Relaxed surfaces of HfNbGaMn3 (P63mc)

Miller indices refer to the conventional cell with roughly a = 5.1 Å, c = 8.3 Å. A slab's termination, or an adsorbate's site, needn't be the most stable one. Unless it was free, the lattice is the bulk crystal's, which may come from another functional.

A (0001) slab (8 Ga, 8 Hf, 24 Mn and 8 Nb atoms, net moment 1.8 μB), relaxed in r2SCAN with the first 22 atoms held:
48
Lattice="5.1829 0 0 0 8.6592 0 0 0 31.5265" pbc="T T F"
Hf 0 2.902 12.166
Hf 2.591 7.231 12.166
Mn 1.334 0.728 13.711
Mn 3.849 0.728 13.711
Mn 2.591 2.818 13.69
Mn 1.258 5.057 13.711
Mn 3.925 5.057 13.711
Mn 0 7.147 13.69
Nb 0 2.911 15.197
Nb 2.591 7.241 15.197
Ga 2.591 4.316 15.763
Ga 0 8.645 15.763
Hf 2.591 1.428 16.298
Hf 0 5.758 16.298
Mn 0 1.512 17.822
Mn 1.258 3.602 17.843
Mn 3.925 3.602 17.843
Mn 2.591 5.842 17.822
Mn 1.334 7.931 17.843
Mn 3.849 7.931 17.843
Nb 2.591 1.419 19.329
Nb 0 5.748 19.329
Ga 0 0.014 7.448
Hf 2.591 1.205 8.195
Hf 0 6.015 8.211
Mn 1.294 3.623 9.53
Mn 3.889 3.623 9.53
Mn 0 1.503 9.563
Mn 2.591 5.833 9.576
Mn 1.32 7.928 9.578
Mn 3.863 7.928 9.578
Nb 0 5.732 11.03
Nb 2.591 1.466 11.052
Ga 0 0.006 11.635
Ga 2.591 4.34 11.644
Ga 0 0.022 19.897
Ga 2.591 4.364 19.89
Hf 0 2.878 20.447
Hf 2.591 7.239 20.441
Mn 2.591 2.796 21.913
Mn 0 7.118 21.927
Mn 1.284 5.044 21.964
Mn 3.899 5.044 21.964
Mn 1.3 0.68 22.095
Mn 3.883 0.68 22.095
Nb 2.591 6.75 23.227
Nb 0 3.318 23.267
Ga 2.591 4.186 24.067

A (0001) slab (4 Ga, 4 Hf, 12 Mn and 4 Nb atoms, net moment 0.4 μB), relaxed in r2SCAN with the first 8 atoms held:
24
Lattice="5.0459 0 0 2.3841 4.4472 0 0 0 30.0023" pbc="T T F"
Nb 2.498 1.495 13.139
Ga 7.418 4.44 13.705
Hf 4.94 2.957 14.239
Mn 1.297 0.777 15.763
Mn 3.736 0.771 15.784
Mn 2.444 2.929 15.784
Nb 4.932 2.952 17.27
Ga 0.012 0.007 17.836
Mn 1.257 0.752 7.528
Mn 3.755 0.751 7.507
Mn 2.436 2.955 7.507
Nb 4.964 2.971 8.979
Ga 0.016 0.01 9.61
Hf 2.502 1.498 10.106
Mn 6.13 3.669 11.623
Mn 4.994 1.52 11.652
Mn 3.699 3.683 11.652
Hf 2.492 1.492 18.362
Mn 4.978 1.502 19.94
Mn 3.676 3.678 19.94
Mn 6.146 3.679 19.92
Nb 2.486 1.488 21.278
Ga 7.406 4.433 22.134
Hf 4.915 2.942 22.315

A (11-20) slab (10 Ga, 10 Hf, 30 Mn and 10 Nb atoms), relaxed in r2SCAN:
60
Lattice="8.2632 0 0 0 8.8987 0 0 0 27.5607" pbc="T T F"
Mn 6.425 4.871 7.426
Mn 1.97 3.904 7.478
Mn 6.2 7.417 8.708
Ga 4.109 0.006 8.755
Ga 8.224 0.091 8.762
Mn 2.055 1.514 8.761
Hf 4.667 2.927 8.812
Hf 0.521 6.012 8.792
Nb 7.748 2.916 8.918
Nb 3.572 5.837 8.913
Mn 6.144 5.248 9.906
Mn 6.159 0.822 10.031
Mn 2.077 3.756 9.953
Mn 2.039 8.119 9.975
Ga 8.238 4.538 11.242
Hf 0.518 1.588 11.277
Nb 3.553 1.584 11.257
Mn 6.199 3.017 11.284
Ga 4.116 4.485 11.307
Mn 2.071 6.017 11.291
Hf 4.641 7.465 11.274
Nb 7.69 7.455 11.276
Mn 2.055 8.259 12.444
Mn 6.167 0.891 12.465
Mn 6.189 5.351 12.542
Mn 2.029 3.791 12.599
Ga 4.108 0.15 13.793
Ga 8.239 0.166 13.771
Mn 2.058 1.665 13.797
Hf 4.64 3.113 13.804
Nb 7.674 3.111 13.804
Hf 0.508 6.101 13.759
Nb 3.542 6.104 13.76
Mn 6.189 7.55 13.767
Mn 2.057 3.863 15.022
Mn 6.161 5.424 14.964
Mn 6.187 0.955 15.12
Mn 2.035 8.324 15.099
Hf 0.509 1.749 16.29
Nb 3.558 1.759 16.288
Mn 6.203 3.198 16.273
Ga 4.107 4.677 16.321
Ga 8.247 4.729 16.257
Mn 2.068 6.197 16.28
Hf 4.65 7.627 16.287
Nb 7.685 7.63 16.307
Mn 2.027 8.393 17.533
Mn 6.171 1.096 17.589
Mn 6.208 5.458 17.611
Mn 2.012 3.967 17.659
Nb 3.617 6.298 18.645
Nb 7.702 3.378 18.651
Ga 4.092 0.225 18.802
Ga 8.24 0.312 18.809
Hf 4.654 3.202 18.773
Hf 0.535 6.289 18.751
Mn 6.187 7.701 18.803
Mn 2.069 1.798 18.857
Mn 2.295 4.345 20.138
Mn 6.102 5.31 20.085

A (10-10) slab (6 Ga, 6 Hf, 18 Mn and 6 Nb atoms), relaxed in r2SCAN:
36
Lattice="5.1829 0 0 0 8.2632 0 0 0 26.6832" pbc="T T F"
Mn 2.591 6.209 7.315
Hf 0 4.692 7.682
Nb 0 7.571 7.894
Mn 1.233 2.078 8.313
Mn 3.95 2.078 8.313
Ga 2.591 4.153 9.04
Ga 2.591 8.222 8.983
Mn 1.274 6.198 9.727
Mn 3.909 6.198 9.727
Nb 0 3.601 10.425
Hf 0 0.51 10.459
Mn 2.591 2.045 10.523
Mn 0 6.168 11.828
Hf 2.591 4.658 11.921
Nb 2.591 7.672 11.912
Mn 1.332 2.055 12.601
Mn 3.851 2.055 12.601
Ga 0 8.241 13.333
Ga 0 4.11 13.35
Mn 1.332 6.187 14.082
Mn 3.851 6.187 14.082
Hf 2.591 0.526 14.762
Nb 2.591 3.54 14.77
Mn 0 2.037 14.854
Hf 0 4.641 16.224
Mn 2.591 6.177 16.159
Nb 0 7.733 16.258
Mn 1.274 2.066 16.956
Mn 3.909 2.066 16.956
Ga 2.591 0.022 17.644
Ga 2.591 4.09 17.7
Mn 1.233 6.209 18.37
Mn 3.95 6.209 18.37
Nb 0 3.44 18.789
Hf 0 0.561 19.001
Mn 2.591 2.077 19.368

A (10-11) slab (6 Ga, 6 Hf, 18 Mn and 6 Nb atoms, net moment 0.2 μB), relaxed in r2SCAN with the first 12 atoms held:
36
Lattice="5.1829 0 0 2.5915 9.3288 0 0 0 25.9248" pbc="T T F"
Hf 2.591 0.763 11.335
Hf 5.183 5.107 11.947
Mn 5.183 2.152 11.968
Ga 2.591 8.949 12.364
Mn 2.591 6.418 12.729
Nb 2.591 3.444 12.75
Nb 5.183 7.796 13.346
Mn 1.334 1.131 13.962
Mn 3.849 1.131 13.962
Ga 5.183 3.293 14.257
Mn 3.849 5.466 14.59
Mn 6.517 5.466 14.59
Hf 5.183 2.827 7.763
Mn 2.591 4.231 8.051
Hf 2.591 7.071 8.249
Ga 2.591 1.608 8.492
Mn 5.183 8.436 8.771
Nb 5.183 5.486 9
Nb 5.183 0.47 9.606
Mn 1.266 3.133 10.121
Mn 3.917 3.133 10.121
Ga 2.591 5.273 10.461
Mn 3.908 7.483 10.714
Mn 6.457 7.483 10.714
Hf 2.591 8.095 15.144
Mn 2.591 0.145 15.795
Hf 2.591 3.125 15.773
Ga 5.183 6.913 16.205
Mn 5.183 4.414 16.551
Nb 5.183 1.464 16.711
Nb 2.591 5.89 17.055
Mn 3.844 8.453 17.773
Mn 6.522 8.453 17.773
Ga 2.591 1.319 18.109
Mn 1.312 3.497 18.385
Mn 3.871 3.497 18.385

A (10-12) slab (16 Ga, 16 Hf, 48 Mn and 16 Nb atoms, net moment 6.1 μB), relaxed in r2SCAN with the first 36 atoms held:
96
Lattice="10.3658 0 0 0 11.9692 0 0 0 26.9562" pbc="T T F"
Hf 0 1.111 11.506
Hf 5.183 1.111 11.506
Mn 2.591 9.154 11.65
Mn 7.774 9.154 11.65
Ga 0 5.704 12.096
Ga 5.183 5.704 12.096
Ga 2.591 11.669 12.115
Ga 7.774 11.669 12.115
Mn 2.591 2.224 12.551
Mn 7.774 2.224 12.551
Nb 0 10.262 12.675
Nb 5.183 10.262 12.675
Mn 1.334 7.656 13.107
Mn 3.849 7.656 13.107
Mn 6.517 7.656 13.107
Mn 9.032 7.656 13.107
Hf 2.591 5.03 13.478
Hf 7.774 5.03 13.478
Nb 0 3.197 13.706
Nb 5.183 3.197 13.706
Mn 1.258 0.618 14.112
Mn 3.925 0.618 14.112
Mn 6.441 0.618 14.112
Mn 9.108 0.618 14.112
Hf 2.591 9.948 14.495
Hf 7.774 9.948 14.495
Mn 0 6.021 14.639
Mn 5.183 6.021 14.639
Ga 2.591 2.572 15.085
Ga 7.774 2.572 15.085
Ga 0 8.536 15.104
Ga 5.183 8.536 15.104
Mn 0 11.061 15.54
Mn 5.183 11.061 15.54
Nb 2.591 7.129 15.664
Nb 7.774 7.129 15.664
Hf 2.591 11.369 7.738
Mn 1.3 6.841 8.136
Mn 3.883 6.841 8.136
Mn 6.507 6.861 8.177
Mn 9.042 6.861 8.177
Nb 0.014 9.71 8.191
Nb 5.169 9.71 8.191
Mn 0.102 0.476 8.559
Mn 5.08 0.476 8.559
Hf 2.591 4.241 8.603
Hf 7.774 4.228 8.65
Ga 7.774 8.911 9.033
Ga 5.208 2.879 9.054
Ga 10.341 2.879 9.054
Ga 2.591 8.847 9.053
Mn 0 5.334 9.555
Mn 5.183 5.334 9.555
Nb 2.591 1.408 9.755
Nb 7.774 1.419 9.773
Mn 1.268 10.777 10.106
Mn 3.915 10.777 10.106
Mn 6.439 10.842 10.087
Mn 9.109 10.842 10.087
Hf 0.006 8.138 10.521
Hf 5.177 8.138 10.521
Nb 2.591 6.283 10.727
Nb 7.774 6.311 10.718
Mn 1.324 3.731 11.124
Mn 3.859 3.731 11.124
Mn 6.512 3.722 11.149
Mn 9.037 3.722 11.149
Mn 1.275 4.538 16.115
Mn 3.908 4.538 16.115
Mn 6.456 4.541 16.115
Mn 9.092 4.541 16.115
Hf 0.008 1.891 16.454
Hf 5.175 1.891 16.454
Nb 7.774 0.068 16.644
Nb 2.591 11.967 16.843
Mn 6.514 9.44 17.107
Mn 9.035 9.44 17.107
Mn 1.315 9.452 17.112
Mn 3.868 9.452 17.112
Hf 5.192 6.84 17.429
Hf 10.356 6.84 17.429
Mn 2.591 2.912 17.614
Mn 7.774 2.924 17.616
Ga 5.206 11.382 18.12
Ga 10.343 11.382 18.12
Ga 2.591 5.37 18.246
Ga 7.774 5.409 18.226
Nb 5.189 4.097 18.352
Nb 10.359 4.097 18.352
Mn 2.591 7.854 18.551
Mn 7.774 7.886 18.581
Mn 1.291 1.415 19.05
Mn 3.892 1.415 19.05
Mn 6.498 1.412 19.05
Mn 9.05 1.412 19.05
Hf 7.774 10.851 19.206

A (11-22) slab (10 Ga, 10 Hf, 30 Mn and 10 Nb atoms, net moment 1.7 μB), relaxed in r2SCAN with the first 22 atoms held:
60
Lattice="8.8987 0 0 0.1575 9.6808 0 0 0 25.0174" pbc="T T F"
Mn 5.89 3.981 11.038
Mn 7.379 8.808 11.06
Nb 2.797 0.414 11.805
Nb 1.416 5.232 11.842
Ga 8.748 0.88 12.129
Mn 3.56 3.305 12.146
Mn 8.006 3.331 12.063
Ga 4.364 5.733 12.108
Mn 5.182 8.17 12.105
Mn 0.736 8.109 12.166
Hf 5.782 1.335 12.408
Hf 7.329 6.189 12.385
Mn 1.362 2.667 13.19
Mn 2.851 7.494 13.213
Nb 5.787 3.918 13.994
Nb 7.325 8.781 13.957
Mn 3.477 2.017 14.216
Mn 7.93 1.991 14.298
Ga 8.734 4.419 14.26
Mn 5.106 6.795 14.318
Mn 0.654 6.857 14.257
Ga 4.377 9.247 14.281
Mn 0.671 1.03 7.743
Mn 5.191 1.198 7.721
Mn 3.778 5.868 7.712
Mn 8.077 6.025 7.679
Nb 2.906 3.184 7.835
Ga 8.875 3.452 7.815
Nb 1.618 7.781 7.796
Ga 4.464 8.291 7.847
Hf 5.948 3.949 8.191
Hf 7.448 8.745 8.238
Mn 1.476 5.333 8.753
Mn 2.84 0.442 8.913
Nb 7.32 1.715 9.681
Nb 5.95 6.561 9.724
Mn 3.636 4.617 9.904
Mn 0.754 9.452 9.907
Ga 4.391 2.174 10.01
Mn 8.081 4.601 9.95
Ga 8.896 7 10.001
Mn 5.264 9.407 9.991
Hf 1.401 2.649 10.262
Hf 2.936 7.487 10.264
Hf 1.28 0.001 14.553
Hf 2.791 4.895 14.555
Mn 5.721 1.34 15.347
Mn 7.248 6.184 15.344
Nb 1.204 2.61 16.008
Nb 2.827 7.508 16.121
Mn 7.887 0.657 16.326
Mn 3.458 0.626 16.523
Ga 4.245 3.116 16.46
Mn 0.537 5.402 16.499
Mn 5 5.581 16.463
Ga 8.765 7.905 16.476
Hf 7.183 3.473 16.568
Hf 5.806 8.353 16.559
Mn 1.161 0.042 17.507
Mn 2.694 4.875 17.552

A (20-21) slab (12 Ga, 12 Hf, 36 Mn and 12 Nb atoms, net moment 1.5 μB), relaxed in r2SCAN with the first 26 atoms held:
72
Lattice="5.1829 0 0 2.5915 17.0842 0 0 0 27.0825" pbc="T T F"
Nb 5.183 6.693 11.206
Ga 2.591 2.881 11.688
Hf 2.591 16.127 12.144
Mn 3.925 9.077 12.545
Mn 6.441 9.077 12.545
Hf 5.183 11.757 12.523
Mn 2.591 0.496 12.612
Ga 2.591 6.885 12.708
Mn 2.591 13.253 12.828
Nb 5.183 1.977 12.904
Mn 1.258 4.711 12.906
Mn 3.925 4.711 12.906
Nb 5.183 14.687 13.3
Ga 2.591 10.874 13.782
Hf 5.183 7.036 14.239
Hf 2.591 2.666 14.617
Mn 3.925 17.071 14.639
Mn 6.441 17.071 14.639
Mn 2.591 8.489 14.706
Ga 2.591 14.878 14.802
Mn 5.183 4.162 14.922
Nb 5.183 9.971 14.998
Mn 3.925 12.705 15
Mn 6.441 12.705 15
Nb 2.591 5.596 15.394
Ga 5.183 1.784 15.877
Ga 5.183 3.752 7.595
Hf 2.591 0.122 8.124
Mn 5.183 1.44 8.381
Mn 3.846 10.156 8.41
Mn 6.52 10.156 8.41
Ga 5.183 7.872 8.54
Hf 2.591 12.845 8.451
Mn 5.183 14.428 8.511
Mn 1.276 5.648 8.689
Mn 3.906 5.648 8.689
Nb 2.591 3.011 8.81
Nb 2.591 15.761 9.217
Ga 5.183 12.008 9.619
Hf 2.591 8.059 9.992
Mn 1.272 1.064 10.466
Mn 3.911 1.064 10.466
Hf 5.183 3.719 10.468
Mn 5.183 9.56 10.516
Mn 2.591 5.266 10.726
Ga 5.183 15.95 10.656
Nb 2.591 11.093 10.831
Mn 3.848 13.808 10.791
Mn 6.517 13.808 10.791
Hf 5.183 15.022 16.33
Hf 2.591 10.691 16.666
Ga 5.183 5.817 16.805
Mn 1.327 7.987 16.77
Mn 3.856 7.987 16.77
Mn 2.591 16.492 16.778
Mn 5.183 12.18 17.021
Nb 2.591 0.914 17.101
Mn 1.333 3.628 17.12
Mn 3.85 3.628 17.12
Nb 2.591 13.664 17.629
Ga 5.183 9.719 18.008
Hf 2.591 5.913 18.355
Hf 5.183 1.538 18.744
Mn 3.893 16.06 18.822
Mn 6.473 16.06 18.822
Nb 2.591 8.936 18.892
Ga 5.183 13.858 19.041
Mn 5.183 7.234 19.054
Mn 3.847 11.625 19.13
Mn 6.519 11.625 19.13
Mn 2.591 2.836 19.238
Nb 5.183 4.436 19.176

A (10-13) slab (10 Ga, 10 Hf, 30 Mn and 10 Nb atoms, net moment 1.1 μB), relaxed in r2SCAN with the first 19 atoms held:
60
Lattice="5.1829 0 0 2.5915 15.3945 0 0 0 26.388" pbc="T T F"
Mn 2.591 0.937 11.687
Ga 5.183 4.439 11.916
Mn 2.591 7.909 12.148
Hf 5.183 11.79 12.77
Mn 3.849 14.453 12.907
Mn 6.517 14.453 12.907
Nb 5.183 1.667 13.008
Hf 2.591 3.509 13.141
Ga 2.591 10.286 13.093
Mn 1.334 6.157 13.287
Mn 3.849 6.157 13.287
Nb 5.183 8.797 13.369
Mn 2.591 12.679 14.011
Ga 2.591 0.786 14.24
Mn 5.183 4.256 14.472
Hf 2.591 8.137 15.094
Mn 3.925 10.8 15.231
Mn 6.441 10.8 15.231
Nb 5.183 13.409 15.332
Mn 2.591 15.296 7.434
Mn 1.273 6.432 8.232
Mn 3.91 6.432 8.232
Hf 2.591 3.633 8.276
Ga 5.183 2.225 8.372
Hf 2.591 10.835 8.625
Mn 3.881 13.497 8.642
Mn 6.484 13.497 8.642
Nb 5.183 9.041 8.65
Nb 2.591 0.728 8.858
Mn 5.183 4.6 9.334
Ga 2.591 8.169 9.533
Mn 5.183 11.548 9.677
Hf 5.183 0.083 10.48
Mn 1.323 2.702 10.589
Mn 3.86 2.702 10.589
Nb 2.591 5.316 10.651
Hf 5.183 7.158 10.85
Ga 5.183 13.921 10.805
Mn 3.926 9.8 10.974
Mn 6.44 9.8 10.974
Nb 2.591 12.436 11.014
Ga 5.183 6.62 15.42
Hf 2.591 15.233 15.473
Mn 1.272 2.5 15.638
Mn 3.911 2.5 15.638
Nb 2.591 5.111 15.668
Mn 5.183 9.04 16.267
Ga 2.591 12.487 16.651
Mn 2.591 0.591 16.793
Hf 5.183 4.516 17.354
Nb 2.591 9.737 17.544
Mn 1.305 7.21 17.594
Mn 3.878 7.21 17.594
Hf 5.183 11.605 17.684
Nb 5.183 1.647 17.755
Ga 2.591 2.92 17.872
Mn 3.909 14.257 17.985
Mn 6.457 14.257 17.985
Mn 2.591 5.315 18.664
Ga 5.183 9.086 18.803

A (11-21) slab (10 Ga, 10 Hf, 30 Mn and 10 Nb atoms, net moment 0.3 μB), relaxed in r2SCAN with the first 21 atoms held:
60
Lattice="8.8987 0 0 -4.3706 8.6395 0 0 0 27.049" pbc="T T F"
Nb 1.416 6.605 11.549
Ga 4.364 7.156 11.682
Hf -1.569 7.668 11.837
Mn -0.893 4.819 12.237
Mn 7.222 0.498 12.313
Mn 3.56 4.815 12.324
Nb 2.797 1.93 12.714
Ga -0.151 2.461 12.912
Hf 5.782 2.972 13.069
Mn 5.024 0.141 13.484
Mn 1.362 4.457 13.494
Mn 0.578 0.096 13.558
Nb 5.787 5.869 13.961
Ga -0.164 6.42 14.094
Hf 2.801 6.931 14.249
Mn 3.477 4.083 14.649
Mn -0.969 4.079 14.736
Mn -1.677 8.401 14.725
Nb 7.167 1.194 15.126
Ga 4.22 1.725 15.324
Hf 1.254 2.236 15.48
Mn 4.068 6.534 7.494
Nb 3.074 3.537 8.213
Ga 0.025 3.848 8.16
Hf 6.001 4.48 8.363
Mn 0.575 1.42 8.558
Mn 5.268 1.679 8.555
Mn 1.449 5.975 8.601
Ga -0.102 7.886 9.244
Nb -2.925 7.332 9.289
Hf 2.937 8.335 9.504
Mn 2.839 1.274 9.784
Mn 3.641 5.511 9.787
Mn -0.818 5.527 9.875
Nb 7.327 2.673 10.358
Ga 4.422 3.176 10.565
Hf 1.439 3.693 10.659
Mn 0.635 0.871 11.028
Mn 5.104 0.801 11.124
Mn 5.88 5.19 11.121
Mn 5.716 3.732 15.908
Mn -3.873 8.036 15.881
Mn 0.567 8.004 15.957
Nb 1.268 5.184 16.361
Ga 4.163 5.683 16.438
Hf -1.749 6.215 16.674
Mn -1.051 3.349 17.141
Mn 2.721 7.686 17.089
Mn 3.476 3.329 17.244
Nb 2.625 0.494 17.491
Ga -0.236 0.995 17.717
Hf 5.743 1.469 17.83
Mn 1.208 2.993 18.312
Mn 0.469 7.431 18.345
Mn 4.883 7.173 18.414
Nb 5.518 4.406 18.525
Ga -0.267 5.02 18.934
Hf 2.641 5.364 18.905
Mn 3.552 2.251 19.509
Mn -1.825 7.069 19.581

A (21-30) slab (14 Ga, 14 Hf, 42 Mn and 14 Nb atoms), relaxed in r2SCAN:
84
Lattice="8.2632 0 0 0 13.6615 0 0 0 25.9217" pbc="T T F"
Mn 6.413 5.582 7.448
Mn 1.953 4.712 7.73
Hf 4.627 12.606 7.651
Mn 2.063 11.256 7.848
Nb 7.625 12.582 7.826
Mn 6.22 1.661 8.079
Ga 4.131 9.814 8.074
Ga 8.218 9.868 8.062
Mn 6.191 8.346 8.281
Mn 2.073 0.032 8.543
Hf 0.512 7.009 8.632
Nb 3.55 6.879 8.777
Hf 4.656 4.046 9.206
Mn 6.179 10.866 9.192
Nb 7.717 4.028 9.296
Mn 2.065 2.664 9.428
Mn 2.049 9.274 9.426
Ga 8.256 1.141 9.646
Ga 4.136 1.115 9.669
Mn 6.153 6.479 9.857
Mn 6.218 13.315 9.898
Mn 2.085 5.038 10.177
Nb 3.603 11.868 10.221
Hf 0.52 11.856 10.256
Mn 6.204 2.136 10.724
Hf 4.646 8.891 10.815
Nb 7.691 8.89 10.808
Mn 2.06 0.639 11.111
Mn 2.075 7.463 11.102
Ga 8.24 6.003 11.307
Ga 4.123 5.975 11.378
Mn 6.168 11.42 11.54
Mn 6.2 4.504 11.596
Nb 3.558 3.107 11.84
Mn 2.049 9.89 11.795
Hf 0.527 3.11 11.859
Hf 4.655 0.175 12.421
Nb 7.673 0.169 12.431
Mn 6.197 7.031 12.436
Mn 2.058 12.415 12.684
Mn 2.03 5.521 12.783
Ga 4.108 10.913 12.968
Ga 8.239 10.921 12.955
Mn 6.161 2.652 13.14
Mn 6.189 9.42 13.239
Mn 2.065 1.142 13.487
Hf 0.524 7.998 13.502
Nb 3.541 8.004 13.492
Hf 4.658 5.063 14.063
Nb 7.69 5.066 14.082
Mn 6.18 11.944 14.128
Mn 2.068 3.669 14.327
Mn 2.037 10.414 14.383
Ga 8.254 2.197 14.545
Ga 4.109 2.17 14.615
Mn 6.206 0.71 14.821
Mn 6.191 7.534 14.812
Hf 0.514 12.943 15.108
Nb 3.559 12.944 15.114
Mn 2.072 6.037 15.199
Mn 6.216 3.135 15.746
Hf 4.652 9.978 15.666
Nb 7.735 9.966 15.701
Mn 2.086 8.519 16.025
Mn 2.021 1.694 16.065
Ga 4.124 7.032 16.277
Ga 0.004 7.058 16.253
Mn 6.197 5.509 16.494
Mn 6.181 12.56 16.497
Nb 3.585 4.145 16.626
Hf 0.524 4.127 16.717
Mn 2.047 10.968 16.731
Nb 7.681 1.294 17.146
Hf 4.643 1.163 17.29
Mn 6.205 8.14 17.38
Mn 2.059 13.488 17.642
Mn 2.088 6.512 17.844
Ga 8.262 12.02 17.849
Ga 4.086 11.966 17.861
Nb 3.493 9.252 18.097
Mn 6.194 10.578 18.075
Mn 6.084 3.461 18.193
Hf 0.496 9.228 18.271
Mn 2.282 2.591 18.475

A (20-23) slab (14 Ga, 14 Hf, 42 Mn and 14 Nb atoms, net moment 5.1 μB), relaxed in r2SCAN with the first 36 atoms held:
84
Lattice="5.1829 0 0 2.5915 21.0198 0 0 0 27.5247" pbc="T T F"
Hf 5.183 15.195 11.351
Nb 2.591 8.411 11.515
Ga 2.591 3.818 11.589
Hf 5.183 20.208 11.658
Nb 2.591 13.413 11.837
Mn 1.258 5.894 12.313
Mn 3.925 5.894 12.313
Mn 2.591 16.341 12.359
Mn 5.183 0.438 12.534
Ga 2.591 18.897 12.462
Mn 3.849 10.918 12.606
Mn 6.517 10.918 12.606
Hf 5.183 3.347 13.053
Nb 5.183 17.584 13.217
Ga 5.183 12.99 13.291
Hf 5.183 8.36 13.36
Nb 2.591 1.565 13.539
Mn 3.849 15.066 14.015
Mn 6.517 15.066 14.015
Mn 2.591 4.493 14.061
Ga 2.591 7.049 14.164
Mn 2.591 9.61 14.236
Mn 3.925 20.09 14.308
Mn 6.441 20.09 14.308
Hf 2.591 12.519 14.755
Nb 5.183 5.736 14.919
Ga 5.183 1.143 14.993
Hf 2.591 17.532 15.062
Nb 5.183 10.738 15.241
Mn 1.334 3.218 15.717
Mn 3.849 3.218 15.717
Mn 5.183 13.666 15.763
Ga 5.183 16.221 15.866
Mn 5.183 18.783 15.938
Mn 1.258 8.243 16.01
Mn 3.925 8.243 16.01
Mn 1.251 4.308 7.51
Mn 3.932 4.308 7.51
Ga 5.183 6.417 8.151
Hf 5.183 1.849 8.394
Nb 5.183 16.35 8.815
Mn 5.183 19.179 8.847
Mn 1.337 8.522 8.927
Mn 3.846 8.522 8.927
Ga 2.591 0.605 8.98
Mn 2.591 3.102 9.147
Mn 3.872 13.605 9.234
Mn 6.494 13.605 9.234
Hf 2.591 5.978 9.576
Ga 2.591 15.74 9.772
Nb 2.591 20.291 9.911
Hf 2.591 10.993 9.976
Nb 5.183 4.223 10.171
Mn 3.919 17.775 10.555
Mn 6.447 17.775 10.555
Mn 5.183 7.148 10.651
Ga 5.183 9.728 10.781
Mn 5.183 12.295 10.832
Mn 1.263 1.722 10.931
Mn 3.92 1.722 10.931
Hf 2.591 0.657 16.449
Ga 2.591 10.375 16.629
Nb 2.591 14.866 16.605
Hf 2.591 5.657 16.734
Nb 2.591 19.876 16.923
Mn 5.183 1.832 17.454
Mn 3.911 12.385 17.461
Mn 6.455 12.385 17.461
Ga 5.183 4.377 17.658
Mn 5.183 6.891 17.737
Mn 3.856 17.392 17.728
Mn 6.509 17.392 17.728
Nb 2.591 3.098 18.058
Hf 5.183 9.82 18.122
Nb 2.591 8.185 18.293
Hf 5.183 14.869 18.405
Ga 5.183 19.457 18.475
Mn 1.278 0.552 19.114
Mn 3.905 0.552 19.114
Mn 2.591 10.814 19.244
Ga 2.591 13.525 19.364
Mn 2.591 16.051 19.39
Nb 5.183 12.317 19.624
Hf 2.591 19.073 19.622

A (11-23) slab (12 Ga, 12 Hf, 36 Mn and 12 Nb atoms, net moment 0.3 μB), relaxed in r2SCAN with the first 29 atoms held:
72
Lattice="8.8987 0 0 -4.2131 11.2032 0 0 0 26.2271" pbc="T T F"
Hf -1.569 4.784 11.106
Mn 1.362 1.173 11.22
Mn 5.182 6.782 11.212
Mn 0.736 6.71 11.26
Nb 2.954 8.728 11.287
Ga 0.007 9.122 11.694
Mn 3.477 0.338 12.101
Hf -2.959 9.516 12.056
Mn 7.93 0.296 12.177
Nb 5.787 2.246 12.249
Mn 2.851 5.905 12.169
Ga -0.164 2.686 12.606
Hf 2.801 3.081 12.966
Mn 5.106 5.007 13.12
Mn 0.654 5.079 13.072
Nb -1.574 7.025 13.147
Mn 1.519 10.673 13.08
Ga 4.377 7.42 13.554
Hf 1.412 7.813 13.916
Mn 7.222 4.203 14.029
Mn -0.811 9.797 14.037
Mn 3.635 9.838 13.961
Nb 1.259 0.543 14.109
Ga 4.206 0.983 14.466
Hf 7.172 1.378 14.826
Mn 5.024 3.376 14.932
Mn -3.009 8.97 14.94
Mn 0.578 3.304 14.98
Nb 2.797 5.322 15.007
Mn 1.555 4.532 7.668
Ga 4.198 1.029 8.075
Mn 3.802 3.715 8.295
Hf 1.428 1.713 8.434
Mn -0.785 3.72 8.396
Mn 3.045 9.32 8.466
Ga -0.082 6.122 8.808
Nb 5.96 5.794 8.882
Mn 0.703 8.572 9.237
Hf 2.942 6.504 9.328
Mn 5.869 2.779 9.392
Mn 5.243 8.49 9.365
Nb -1.442 10.507 9.632
Ga 4.572 10.88 9.777
Hf 5.767 0.03 10.234
Mn 8.041 2.059 10.237
Mn 3.533 2.017 10.328
Mn -1.522 7.603 10.317
Nb 1.443 3.975 10.367
Ga 4.361 4.378 10.767
Ga -0.162 5.71 15.403
Hf 5.781 6.077 15.768
Mn -0.884 8.123 15.82
Mn 2.725 2.532 15.879
Mn 3.597 8.11 15.95
Nb 1.421 10.061 15.965
Ga 4.335 10.553 16.287
Hf -1.565 10.89 16.636
Mn 4.992 1.592 16.841
Nb 7.25 3.583 16.766
Mn 1.345 7.248 16.819
Mn 0.532 1.711 16.916
Ga 4.32 4.021 17.34
Hf 1.293 4.46 17.501
Nb -3.163 8.489 17.572
Mn -1.107 6.259 17.811
Mn 3.581 6.393 17.754
Mn 7.105 0.821 17.863
Ga -0.199 8.766 18.204
Nb 2.613 2.057 18.358
Hf 2.758 9.202 18.402
Mn 0.462 11.145 18.695
Mn -3.662 10.954 18.771
